Relaxed point defects in AgGeF5 (C2/c)

Each is one defect in a periodic cell, named by the atoms that it adds and removes. Nearby atoms may have rearranged, and its site needn't be the most stable one. Unless it was free, the lattice is the bulk crystal's, which may come from another functional.

One F vacancy (Ag8F39Ge8, charge -1), relaxed in r2SCAN:
55
Lattice="0 -9.719 0 1.5282 0 10.0037 -7.7951 -4.8595 5.0093" pbc="T T T"
Ag -0.815 -8.397 1.205
F -0.807 -3.086 1.209
F -2.982 -8.816 2.292
F -0.415 -0.822 2.494
F -4.393 -2.946 3.553
Ag -2.757 -10.958 3.68
F -0.37 -7.851 3.682
F -2.71 -6.666 3.765
F -0.61 -2.951 3.798
F -4.84 -8.171 3.885
Ag -6.657 -4.923 4.601
F -0.673 -5.709 4.933
Ge -5.751 -12.369 4.952
F -2.212 -8.931 5.022
Ge -1.436 -7.316 5.013
F -4.893 -10.78 5.069
F -6.314 -6.709 6.122
F -2.201 -1.941 6.134
Ag -0.13 -3.549 6.213
Ag -4.357 -8.68 6.274
F -0.204 -7.952 6.28
F -2.529 -6.824 6.339
F -6.879 -11.646 6.364
F -4.45 -3.234 6.501
F -6.532 -8.832 7.391
Ge -7.373 -7.259 7.465
F 0.195 -5.673 7.48
F -2.214 -4.062 7.462
Ge -3.138 -2.522 7.549
F -3.96 -10.651 7.706
Ag -6.257 -11.017 8.608
F 0.503 -3.1 8.615
F -1.74 -1.783 8.647
F -3.811 -7.844 8.719
F -6.088 -6.59 8.675
F 0.164 -7.76 8.825
Ag -1.883 -6.129 8.776
F -3.976 -3.054 9.034
F 0.384 -0.887 9.798
Ge -0.509 -2.441 9.903
F -5.759 -8.878 9.979
Ge -4.92 -7.304 10.016
F -4.055 -5.74 10.032
F -1.375 -4 10.081
F -5.779 -11.532 10.961
F -1.523 -11.502 11.216
F -1.569 -6.582 11.23
F -3.741 -8.026 11.321
F -6.052 -6.743 11.254
Ag -3.487 -3.686 11.398
F -5.817 -13.633 12.347
Ge -6.646 -12.045 12.432
Ge -2.475 -7.355 12.56
F -3.454 -5.885 12.826
F -5.359 -11.325 13.511

One interstitial F atom (Ag8F41Ge8, charge -1), loosely relaxed in r2SCAN:
57
Lattice="0 -9.719 0 1.5282 0 10.0037 -7.7951 -4.8595 5.0093" pbc="T T T"
Ag -1.044 -8.494 1.214
F -0.849 -3.218 1.388
F -3.141 -8.829 2.431
F -0.5 -0.882 2.639
F -4.84 -12.745 3.62
F -0.419 -7.833 3.582
F -2.694 -6.548 3.716
Ag -2.822 -10.833 3.808
F -4.996 -7.833 3.821
F -0.523 -3.021 3.928
F -6.956 -13.757 4.781
F -0.513 -5.666 4.804
Ge -1.389 -7.213 4.942
F -2.279 -8.763 5.029
Ge -5.835 -12.359 5.062
F -5.044 -10.744 5.155
F -2.832 -2.366 5.708
F -0.132 -7.908 6.133
F -6.443 -6.706 6.15
Ag -4.437 -8.435 6.175
F -4.945 -3.623 6.195
F -7.012 -11.73 6.292
F -2.394 -6.599 6.28
Ag -0.023 -3.616 6.256
F -0.928 -1.524 7.105
Ge -2.614 -11.765 7.442
F -3.187 -10.079 7.405
F -6.474 -8.819 7.446
Ge 1.123 -7.278 7.434
Ge -7.398 -7.275 7.547
F 0.277 -5.697 7.452
F -2.087 -3.766 7.65
F -4.158 -12.182 8.276
Ag -6.143 -10.977 8.557
F -3.775 -7.698 8.632
F -0.011 -7.843 8.693
F -6.096 -6.535 8.712
Ag -1.872 -5.995 8.695
F 0.392 -3.103 8.878
F -2.055 -11.503 9.3
F -5.645 -8.824 9.968
Ge -4.862 -7.22 9.959
F -4.066 -5.616 9.958
F 0.192 -0.951 10.113
Ge -0.637 -2.529 10.214
F -1.473 -4.11 10.294
F -5.614 -11.564 11.101
F -3.649 -7.92 11.23
F -1.384 -6.702 11.154
Ag -3.685 -3.499 11.232
F -5.927 -6.719 11.301
F -1.555 -2.039 11.679
F -5.9 -13.736 12.258
Ge -2.427 -7.233 12.499
F -3.293 -5.684 12.565
F -5.496 -11.478 13.701
Ag -5.579 -6.147 13.669

One interstitial Ag atom (Ag9F40Ge8, charge +1), relaxed in r2SCAN:
57
Lattice="0 -9.719 0 1.5282 0 10.0037 -7.7951 -4.8595 5.0093" pbc="T T T"
Ag -0.899 -8.443 1.233
F -0.895 -3.092 1.252
F -3.064 -8.887 2.427
Ge 0.377 -2.445 2.473
F -0.447 -0.855 2.606
Ag -2.77 -11.019 3.609
F -0.295 -7.869 3.676
F -2.621 -6.665 3.746
F -4.614 -3.023 3.712
F -4.922 -7.88 3.853
F -0.64 -2.957 3.868
F -0.546 -5.714 4.941
Ge -5.67 -12.169 5.039
F -4.806 -10.605 4.979
Ge -1.368 -7.289 4.984
F -6.528 -13.732 5.076
F -2.099 -8.944 5.06
Ag -0.186 -0.783 5.485
F -2.214 -1.847 6.118
Ag -4.398 -8.509 6.248
F -0.086 -7.98 6.234
F -6.367 -6.737 6.167
F -2.425 -6.808 6.33
Ag -0.101 -3.667 6.291
F -4.449 -3.144 6.315
F -6.725 -11.59 6.354
F -2.266 -3.999 7.381
F -6.586 -8.874 7.464
Ge -3.173 -2.469 7.525
F -4.015 -10.618 7.623
F 0.312 -5.734 7.552
F 0.466 -2.97 8.625
F -1.84 -11.488 8.677
F -3.86 -7.921 8.652
F -6.139 -6.607 8.745
Ag -1.841 -6.147 8.74
Ag -6.153 -10.987 8.779
F 0.119 -7.866 8.819
F -4.133 -12.782 8.895
F -3.994 -5.745 9.901
F 0.23 -0.862 9.934
Ge -4.857 -7.299 9.981
F -1.412 -4.021 10.006
Ge -0.603 -2.437 9.959
F -5.779 -8.819 10.116
F -5.586 -11.595 11.171
F -1.35 -6.751 11.161
F -1.689 -11.608 11.271
F -3.673 -7.971 11.277
F -5.927 -6.612 11.281
Ag -3.588 -3.636 11.281
F -5.812 -13.749 12.423
Ge -6.61 -12.15 12.519
Ge -2.38 -7.313 12.502
F -3.211 -5.736 12.583
F -5.367 -11.484 13.758
Ag -5.342 -6.121 13.805

One interstitial Ge atom (Ag8F40Ge9, charge +2), loosely relaxed in r2SCAN:
57
Lattice="0 -9.719 0 1.5282 0 10.0037 -7.7951 -4.8595 5.0093" pbc="T T T"
F -0.769 -3.237 1.211
Ag -0.907 -8.598 1.273
F -3.087 -9.006 2.474
F -0.407 -0.985 2.54
Ag -2.545 -11.079 3.737
F -2.589 -6.738 3.714
F -0.355 -8.06 3.752
F -0.521 -3.198 3.786
F -4.551 -2.924 3.822
F -4.893 -7.879 3.892
Ge -1.386 -7.405 5.035
F -0.543 -5.84 4.968
F -6.404 -13.779 5.125
Ge -5.711 -12.121 5.074
F -4.889 -10.485 5.116
F -2.314 -8.948 5.181
Ag -4.422 -5.504 5.181
F -6.289 -6.822 6.133
F -2.146 -1.86 6.156
F -2.539 -6.732 6.261
Ag -0.052 -3.725 6.257
F -4.441 -12.77 6.359
F -6.771 -11.627 6.402
F -0.214 -8.042 6.363
Ge -4.368 -8.872 6.468
F -6.367 -8.96 7.343
F -2.312 -4.068 7.39
Ge -7.351 -7.399 7.469
Ge 1.134 -7.373 7.54
Ge -3.063 -2.468 7.543
F -3.936 -10.515 7.597
F 0.303 -5.798 7.607
F -3.833 -7.978 8.596
F 0.447 -3.109 8.645
F -6.076 -6.721 8.68
F -1.807 -1.802 8.734
Ag -6.203 -11.166 8.841
Ag -1.804 -6.181 8.794
F -4.122 -12.65 8.884
F 0.156 -7.932 8.916
F -3.992 -5.855 9.927
F 0.313 -0.974 9.932
F -5.688 -8.978 9.996
Ge -4.872 -7.398 9.975
Ge -0.551 -2.534 10.008
F -1.453 -4.07 10.058
F -1.329 -6.875 11.143
F -5.641 -11.689 11.194
F -3.658 -8.065 11.276
F -5.959 -6.828 11.268
Ag -3.612 -3.65 11.271
F -1.561 -1.968 11.362
F -5.777 -13.785 12.494
Ge -2.362 -7.421 12.475
F -3.15 -5.798 12.599
Ag -5.476 -6.239 13.603
F -5.359 -11.513 13.791

Ag in place of one F atom (Ag9F39Ge8, charge +2), loosely relaxed in r2SCAN:
56
Lattice="0 -9.719 0 1.5282 0 10.0037 -7.7951 -4.8595 5.0093" pbc="T T T"
F -1.005 -1.999 0.708
Ag -0.847 -8.255 1.253
Ag -0.939 -5.389 2.224
F -3.08 -8.868 2.319
Ge 0.257 -2.091 2.26
F -0.376 -0.474 2.588
F -1.053 -2.827 3.235
Ag -2.716 -10.874 3.684
F -5.071 -7.946 3.685
F -0.373 -7.708 3.704
F -2.757 -6.667 3.737
F -4.544 -3.021 3.776
F -4.762 -10.536 4.941
F -0.726 -5.596 4.877
Ge -5.557 -12.123 5.087
F -2.246 -8.836 5.082
Ge -1.464 -7.244 5.053
F -6.438 -13.657 5.237
Ag -4.552 -8.358 6.105
F -6.279 -6.423 6.143
Ag -0.035 -3.653 6.13
F -0.206 -7.825 6.318
F -2.53 -6.635 6.336
F -6.557 -11.478 6.448
F -4.232 -2.959 6.43
F -1.871 -2.089 6.356
F -7.007 -8.636 6.926
F -3.753 -10.293 7.502
Ge 1.108 -7.227 7.6
F 0.267 -5.657 7.625
Ge -3.033 -11.876 7.674
F 0.418 -2.649 8.323
F -1.995 -3.7 8.361
F -4.01 -7.814 8.455
F -6.404 -6.749 8.743
Ag -1.951 -6.336 8.724
Ag -6.172 -10.946 8.821
F -1.723 -11.147 8.909
F 0.053 -7.785 8.943
F -4.153 -12.353 8.954
Ge -0.733 -2.891 9.637
F -4.151 -5.701 9.725
F -5.737 -8.911 9.949
Ge -4.953 -7.296 9.869
F -0.153 -4.487 10.085
F -3.578 -7.94 11.024
F -1.853 -2.81 10.99
F -1.331 -6.655 11.186
Ag -3.978 -3.774 11.219
F -5.649 -11.574 11.258
F -5.895 -6.756 11.266
Ge -2.46 -7.335 12.423
F -5.97 -13.723 12.543
F -3.297 -5.762 12.486
Ag -5.387 -6.029 13.763
F -5.386 -11.507 13.863

Ag in place of one F atom (Ag9F39Ge8, charge -2), loosely relaxed in r2SCAN:
56
Lattice="0 -9.719 0 1.5282 0 10.0037 -7.7951 -4.8595 5.0093" pbc="T T T"
Ag -0.538 -8.668 1.23
F -1.084 -3.34 1.217
F -0.951 -10.378 2.696
F -2.372 -6.884 3.467
F -4.691 -12.453 3.635
Ag -2.918 -10.974 3.62
F -4.565 -8.39 3.575
F -0.004 -7.937 3.787
F -0.592 -2.935 3.781
F -0.558 -5.752 4.822
Ge -1.269 -7.392 4.912
F -2.082 -8.973 4.956
Ge -6.08 -12.061 5.068
F -5.088 -10.584 5.216
Ag -5.886 -4.736 5.416
F -5.098 -6.671 5.529
F -2.44 -11.608 6.118
F -2.406 -6.774 6.144
Ag -0.385 -3.523 6.076
F -7.291 -11.299 6.263
F -0.196 -8.022 6.345
Ag -4.212 -8.609 6.351
F -4.795 -12.543 6.956
F -6.371 -8.741 7.432
Ge -7.4 -7.058 7.402
F 0.09 -5.668 7.411
F -2.523 -4 7.397
Ge 1.064 -7.173 7.477
Ge -3.211 -12.072 7.678
F -3.762 -10.376 7.932
F -1.589 -1.83 8.507
Ag -6.202 -10.732 8.602
Ag -2.037 -6.124 8.622
F 0.473 -3.281 8.611
F -4.023 -7.569 8.714
F 0.079 -7.683 8.886
F -6.248 -6.229 9.11
F -3.888 -12.502 9.272
F 0.415 -1.106 9.844
F -1.588 -4.071 9.884
Ge -0.573 -2.604 9.934
Ge -5.02 -7.063 10.125
F -5.864 -8.644 10.168
F -4.036 -5.559 10.19
F -5.803 -11.541 11.05
F -1.468 -6.493 11.02
F -1.714 -11.592 11.101
F -3.677 -7.929 11.194
Ag -3.532 -3.636 11.529
F -5.871 -6.631 11.648
F -1.356 -8.851 11.789
Ge -2.259 -7.411 12.308
F -5.814 -13.56 12.587
F -3.163 -5.956 12.83
F -5.511 -11.171 13.606
Ag -5.213 -7.038 13.97

Ag in place of one F atom (Ag9F39Ge8, charge +1, atomic moments summing to 0.7 μB), loosely relaxed in r2SCAN:
56
Lattice="0 -9.719 0 1.5282 0 10.0037 -7.7951 -4.8595 5.0093" pbc="T T T"
F -0.936 -2.047 0.71
Ag -0.862 -8.213 1.284
Ag -0.877 -5.411 2.239
Ge 0.294 -2.075 2.246
F -3.121 -8.884 2.366
F -0.374 -0.461 2.569
F -0.978 -2.828 3.276
F -5.119 -7.95 3.715
F -0.402 -7.735 3.744
F -4.564 -3.046 3.701
Ag -2.626 -10.893 3.779
F -2.803 -6.676 3.767
F -4.736 -10.55 4.884
F -0.763 -5.589 4.884
Ge -5.549 -12.137 5.037
F -2.278 -8.835 5.132
Ge -1.498 -7.235 5.077
F -6.493 -13.648 5.158
Ag -4.556 -8.388 6.126
F -6.233 -6.386 6.138
Ag -0.1 -3.618 6.096
F -1.887 -2.049 6.293
F -6.559 -11.468 6.387
F -0.249 -7.82 6.356
F -2.562 -6.618 6.364
F -4.268 -2.989 6.358
F -6.925 -8.62 6.956
F -3.806 -10.304 7.502
Ge 1.108 -7.202 7.579
F 0.272 -5.627 7.597
Ge -3.046 -11.894 7.659
F 0.473 -2.71 8.318
F -1.947 -3.77 8.378
F -3.984 -7.817 8.496
F -6.351 -6.668 8.724
Ag -1.929 -6.296 8.747
Ag -6.177 -10.918 8.767
F -1.692 -11.192 8.911
F -4.185 -12.389 8.955
F 0.086 -7.746 8.959
Ge -0.698 -2.957 9.634
F -4.122 -5.692 9.763
F -5.79 -8.868 9.933
Ge -4.96 -7.272 9.881
F -0.077 -4.548 10.123
F -1.79 -2.856 11.027
F -3.635 -7.963 11.07
F -5.689 -11.57 11.194
F -1.387 -6.677 11.196
Ag -3.949 -3.731 11.224
F -5.915 -6.712 11.263
F -5.981 -13.706 12.506
Ge -2.499 -7.347 12.454
F -3.334 -5.769 12.51
F -5.357 -11.472 13.788
Ag -5.438 -6.01 13.76

Ge in place of one F atom (Ag8F39Ge9, charge +1), loosely relaxed in r2SCAN:
56
Lattice="0 -9.719 0 1.5282 0 10.0037 -7.7951 -4.8595 5.0093" pbc="T T T"
Ag -0.823 -8.317 1.247
F 0.121 -4.141 1.778
Ge -0.083 -2.237 2.226
F -3.064 -8.797 2.377
F -0.281 -0.513 2.684
F -0.342 -7.734 3.666
F -2.685 -6.568 3.655
F -0.991 -2.835 3.664
F -4.995 -7.819 3.766
F -4.41 -2.978 3.795
Ag -2.629 -10.777 3.869
F -0.581 -5.592 4.861
Ge -1.427 -7.158 4.959
Ge -5.498 -12.199 5.107
F -4.781 -10.554 5.077
F -2.24 -8.743 5.089
F -6.328 -4.048 5.142
F -6.511 -6.88 6.075
Ag -0.167 -3.595 6.069
Ag -4.492 -8.402 6.252
F -0.157 -7.756 6.275
F -2.497 -6.576 6.263
F -6.622 -11.61 6.392
F -4.276 -3.045 6.429
F -1.911 -1.918 6.353
F 0.511 -5.584 7.621
F -2.185 -4.112 7.559
Ge -2.921 -2.482 7.708
F -3.707 -10.613 7.818
F -3.887 -7.929 8.548
F -6.345 -7.105 8.53
Ag -2.026 -6.245 8.674
Ag -6.029 -11.148 8.777
F 0.106 -7.701 8.846
F -3.984 -3.06 9.021
F -1.519 -2.11 8.954
F 0.851 -3.265 9.309
F 0.198 -10.263 9.789
Ge -5.024 -7.419 9.846
F -4.307 -5.796 9.757
F -5.674 -9.076 9.978
Ge 0.667 -4.969 10.22
Ge -0.405 -2.055 10.56
F -0.971 -3.979 10.729
F -1.398 -6.674 11.067
F -5.531 -11.61 11.182
F -3.678 -7.927 11.153
F -6.086 -6.911 11.194
Ag -3.576 -3.577 11.348
F -1.91 -11.34 11.409
F -5.889 -13.741 12.439
Ge -2.441 -7.268 12.417
Ge -6.603 -12.112 12.508
F -3.277 -5.688 12.462
Ag -5.408 -6.075 13.695
F -5.251 -11.583 13.783

Ge in place of one F atom (Ag8F39Ge9, charge +3), loosely relaxed in r2SCAN:
56
Lattice="0 -9.719 0 1.5282 0 10.0037 -7.7951 -4.8595 5.0093" pbc="T T T"
Ag -1.062 -7.877 1.306
F -0.928 -3.196 1.31
F -0.256 -0.932 2.414
F -3.045 -8.758 2.453
Ge -3.932 -7.205 2.611
F -4.853 -12.755 3.636
F -0.301 -7.872 3.597
F -2.565 -6.565 3.748
Ag -2.452 -10.846 3.778
F -0.67 -2.985 3.87
F -4.911 -7.75 3.99
Ge -5.468 -11.781 4.925
F -4.721 -10.236 4.855
F -0.371 -5.744 4.888
Ge -1.281 -7.266 4.986
F -2.121 -8.833 5.064
Ge -7.402 -5.076 5.693
F -6.487 -6.888 6.042
F -4.241 -2.94 6.021
Ag -0.092 -3.665 6.248
F -1.958 -1.751 6.196
F -6.565 -11.932 6.286
F -0.031 -7.962 6.288
F -2.309 -6.667 6.315
Ag -4.13 -8.367 6.438
F -6.596 -9.127 7.335
F -2.226 -3.957 7.365
F -3.949 -10.566 7.526
Ge -7.387 -7.586 7.531
Ge -3.043 -2.383 7.453
Ge 1.126 -7.277 7.592
F 0.353 -5.689 7.576
F -6.038 -6.857 8.549
F -4.161 -12.758 8.683
Ag -1.943 -6.079 8.68
F -1.862 -11.482 8.836
F -3.669 -7.95 8.797
F 0.455 -2.947 8.788
Ag -5.962 -11.111 8.924
F 0.068 -7.744 8.976
F -4.133 -5.762 9.915
F -5.669 -8.958 10.047
Ge -4.842 -7.388 10.01
F -1.523 -4.083 10.08
Ge -0.706 -2.529 10.069
F 0.206 -0.843 10.056
F -6.078 -6.776 11.168
F -1.474 -6.59 11.211
Ag -3.76 -3.707 11.157
F -5.482 -11.723 11.346
F -3.745 -7.902 11.447
F -1.61 -1.91 11.448
F -3.299 -5.648 12.692
F -5.847 -13.724 12.843
Ag -5.488 -6.328 13.385
F -5.425 -11.36 13.924

Ge in place of one F atom (Ag8F39Ge9, charge -1), loosely relaxed in r2SCAN:
56
Lattice="0 -9.719 0 1.5282 0 10.0037 -7.7951 -4.8595 5.0093" pbc="T T T"
Ag -0.932 -8.44 0.984
F -0.867 -3.048 1.27
F -3.122 -8.881 2.385
Ge 0.368 -2.296 2.503
F -0.522 -0.761 2.54
F -4.668 -12.658 3.722
F -2.671 -6.687 3.732
Ag -2.714 -10.999 3.771
F -0.417 -8.059 3.77
F -5.001 -7.863 3.818
F -0.671 -2.89 3.832
F -4.731 -10.512 4.913
F -0.669 -5.755 4.908
Ge -1.449 -7.341 5.04
F -6.417 -4.203 4.988
Ge -5.713 -12.157 5.141
F -2.307 -8.903 5.134
Ag -4.477 -8.54 6.242
F -0.151 -7.961 6.239
F -6.37 -6.612 6.19
Ag -0.082 -3.615 6.189
F -1.904 -1.941 6.162
F -4.158 -3.231 6.274
F -2.504 -6.758 6.36
Ge -7.356 -11.516 6.979
F -6.589 -8.722 7.435
F 0.255 -5.681 7.448
F -3.737 -10.579 7.526
F -2.102 -4.038 7.517
Ge -3.007 -2.486 7.471
F -3.897 -7.787 8.656
F 0.007 -7.829 8.7
Ag -1.878 -6.128 8.749
F 0.511 -2.994 8.71
F -1.755 -1.758 8.733
Ag -5.905 -10.928 8.801
F -6.18 -6.497 8.781
F -3.984 -12.712 8.888
F 0.22 -0.827 9.947
F -5.76 -8.805 10.031
Ge -4.921 -7.221 10.004
F -4.069 -5.658 9.974
Ge -0.583 -2.429 10.005
F -1.389 -4.017 10.111
F -5.626 -11.553 11.073
F -1.475 -6.709 11.108
F -1.652 -11.577 11.325
F -3.715 -7.957 11.253
F -5.975 -6.69 11.344
Ag -3.579 -3.559 11.362
F -5.831 -13.682 12.366
Ge -6.652 -12.096 12.451
Ge -2.42 -7.308 12.494
F -3.224 -5.711 12.59
F -5.45 -11.406 13.625
Ag -5.396 -6.087 13.728

Ge in place of one F atom (Ag8F39Ge9, charge +2, atomic moments summing to 0.8 μB), loosely relaxed in r2SCAN:
56
Lattice="0 -9.719 0 1.5282 0 10.0037 -7.7951 -4.8595 5.0093" pbc="T T T"
F -0.698 -2.882 1.041
Ag -0.819 -7.957 1.234
F 0.069 -0.67 2.036
F -2.785 -8.81 2.281
Ge -3.801 -7.347 2.49
F -0.719 -2.553 3.642
F -0.275 -7.851 3.701
Ag -2.606 -10.819 3.753
F -4.719 -8.181 3.79
F -2.602 -6.652 3.763
F -5.026 -3.327 3.772
Ge -7.291 -4.901 4.841
F -4.746 -10.687 4.906
F -0.515 -5.686 4.913
Ge -1.326 -7.271 5.027
Ge -5.731 -12.119 5.128
F -2.109 -8.874 5.105
Ag -0.243 -3.504 6.059
F -5.983 -6.987 6.151
F -2.197 -1.883 6.208
F -0.058 -7.894 6.331
F -2.38 -6.716 6.345
F -4.484 -3.208 6.319
Ag -4.181 -8.616 6.383
F -6.664 -11.501 6.539
Ge -7.24 -7.248 7.428
F 0.404 -5.543 7.456
F -2.275 -4.008 7.47
F -4.091 -10.665 7.618
F -6.712 -8.919 7.553
Ge 1.086 -7.16 7.614
Ge -3.201 -2.492 7.555
F 0.313 -2.826 8.587
F -3.807 -7.895 8.709
Ag -1.965 -6.028 8.714
F -1.985 -11.455 8.84
F -6.082 -6.627 8.758
F -4.193 -12.808 8.909
F -0.063 -7.554 8.94
Ag -6.088 -11.03 8.965
F 0.084 -10.351 9.842
Ge -4.843 -7.337 10.039
F -4.022 -5.754 10.019
Ge -0.674 -2.355 10.001
F -5.729 -8.88 10.119
F -1.401 -3.961 10.146
F -1.331 -6.57 11.2
F -3.554 -8.025 11.272
F -5.46 -11.826 11.383
F -1.541 -11.515 11.433
F -5.887 -6.774 11.387
Ag -3.599 -3.749 11.351
F -3.301 -5.9 12.724
F -6.05 -13.729 12.96
Ag -5.247 -7.081 13.69
F -5.516 -11.349 13.932

One Ag vacancy (Ag15F80Ge16, charge -1), relaxed in r2SCAN:
111
Lattice="7.031 0 -10.0112 -8.5592 -9.719 0.0075 -8.5592 9.719 0.0075" pbc="T T T"
Ge 0.592 -7.28 -9.989
Ge -3.673 -2.421 -9.998
Ge 0.608 2.43 -9.998
F -4.502 5.703 -9.956
F -4.501 -3.995 -9.936
F -8.742 0.859 -9.928
F -0.236 0.852 -9.948
F -4.448 -6.668 -8.857
Ag 1.884 -3.616 -8.763
F -8.638 -1.912 -8.816
F -0.102 -1.867 -8.844
F -6.648 1.77 -8.751
F -4.355 2.994 -8.825
F -2.405 6.584 -8.752
Ag -6.696 -3.619 -8.736
F -2.407 -3.088 -8.749
F -4.712 -1.867 -8.654
F 3.832 -1.905 -8.684
Ag -2.407 1.275 -8.75
F 1.836 1.767 -8.748
F -0.458 2.99 -8.676
F -0.366 -6.674 -8.636
F -0.309 -3.994 -7.56
F -4.575 0.855 -7.551
F 3.93 0.859 -7.569
Ge -5.408 -7.281 -7.508
Ge -1.143 -2.422 -7.501
Ge -5.42 2.433 -7.502
F -0.316 5.699 -7.538
Ge -1.16 7.279 -7.497
F -6.284 -5.708 -7.416
F -10.547 -0.888 -7.43
F -1.976 -0.844 -7.441
F -6.241 4.015 -7.424
F -1.861 1.877 -6.35
F -6.131 -2.976 -6.324
F 0.118 -1.752 -6.255
F -10.379 1.877 -6.271
Ag -8.48 3.563 -6.27
F -6.134 6.743 -6.34
Ag -4.147 8.536 -6.305
F -4.159 -6.603 -6.246
F -2.19 -2.97 -6.161
F -8.445 -1.769 -6.228
Ag -4.169 -1.256 -6.247
F -6.453 1.875 -6.153
F 2.087 1.904 -6.162
F -4.159 3.1 -6.244
Ag 0.129 3.587 -6.243
F -2.187 6.699 -6.147
F 2.215 -0.848 -5.06
F -2.073 4.013 -5.071
Ge -2.901 -7.279 -5.009
F -2.075 -5.686 -5.033
Ge -7.188 -2.426 -4.992
F -6.354 -0.846 -5.049
Ge -2.895 2.431 -5
Ge -7.174 7.294 -5
F -8.008 -4.008 -4.918
F -12.306 0.865 -4.909
F -3.733 0.852 -4.939
F -8 5.71 -4.948
F -7.903 -6.717 -3.82
F -12.181 -1.87 -3.816
F -3.621 -1.873 -3.845
F -1.63 1.768 -3.782
F -7.902 2.982 -3.828
Ag -5.929 -8.427 -3.749
F -3.942 -6.719 -3.663
Ag -10.214 -3.592 -3.748
Ag -1.632 -3.597 -3.741
F -5.923 -3.092 -3.743
F 0.342 -1.877 -3.668
Ag -5.922 1.273 -3.744
F -10.214 1.765 -3.707
F -3.945 2.982 -3.661
F -5.917 6.616 -3.746
F -8.226 -1.872 -3.644
F -3.838 -4.008 -2.569
F 0.46 0.869 -2.572
Ge -8.948 -7.277 -2.475
F -9.771 -5.683 -2.454
Ge -4.657 -2.426 -2.496
F -8.111 0.851 -2.549
Ge -8.95 2.429 -2.488
F -3.834 5.714 -2.536
Ge -4.672 7.293 -2.492
F -14.063 -0.849 -2.427
F -5.492 -0.847 -2.44
F -9.773 4.011 -2.416
F -9.654 -2.968 -1.325
F -3.402 -1.768 -1.26
F -13.936 1.912 -1.325
F -5.388 1.873 -1.334
F -9.663 6.694 -1.345
F -7.695 -6.601 -1.233
F -5.713 -2.976 -1.162
F -11.965 -1.75 -1.232
Ag -7.677 -1.257 -1.241
F -1.476 1.878 -1.219
F -7.684 3.098 -1.245
Ag -11.978 3.588 -1.243
Ag -3.366 3.567 -1.218
F -5.71 6.738 -1.151
Ag -7.688 8.534 -1.178
F -9.983 1.875 -1.138
F -5.569 -5.703 -0.067
F -1.293 -0.888 -0.069
F -5.602 4.012 -0.063
F -9.87 -0.843 -0.045
Ge -10.684 7.281 0.006
